Relaxed crystal structures

V3S4 (P63/m), relaxed in r2SCAN:
{"group": "P6_3/m", "cell": {"a": 9.297, "c": 3.442}, "sites": [["V", "6h", 0.4857, 0.1306, 0.25], ["S", "2c", "1/3", "2/3", 0.25], ["S", "6h", 0.3551, 0.3091, 0.25]]}

V3S4 (P63/m), relaxed in PBEsol:
{"group": "P6_3/m", "cell": {"a": 8.957, "c": 3.195}, "sites": [["V", "6h", 0.4892, 0.1196, 0.25], ["S", "2c", "1/3", "2/3", 0.25], ["S", "6h", 0.3459, 0.2929, 0.25]]}

Hf3Te4 (P63/m), relaxed in r2SCAN:
{"group": "P6_3/m", "cell": {"a": 10.945, "c": 3.946}, "sites": [["Hf", "6h", 0.4912, 0.1242, 0.25], ["Te", "2c", "1/3", "2/3", 0.25], ["Te", "6h", 0.3423, 0.2891, 0.25]]}

Ta3Se4 (P63/m), relaxed in r2SCAN:
{"group": "P6_3/m", "cell": {"a": 10.112, "c": 3.435}, "sites": [["Ta", "6h", 0.4865, 0.1038, 0.25], ["Se", "2c", "1/3", "2/3", 0.25], ["Se", "6h", 0.3415, 0.2779, 0.25]]}

Y3S4 (P63/m), relaxed in r2SCAN:
{"group": "P6_3/m", "cell": {"a": 10.8, "c": 3.956}, "sites": [["Y", "6h", 0.474, 0.141, 0.25], ["S", "2c", "1/3", "2/3", 0.25], ["S", "6h", 0.3776, 0.3295, 0.25]]}

Ti3Se4 (P63/m), relaxed in PBEsol:
{"group": "P6_3/m", "cell": {"a": 9.79, "c": 3.499}, "sites": [["Ti", "6h", 0.4892, 0.1296, 0.25], ["Se", "2c", "1/3", "2/3", 0.25], ["Se", "6h", 0.3507, 0.2989, 0.25]]}
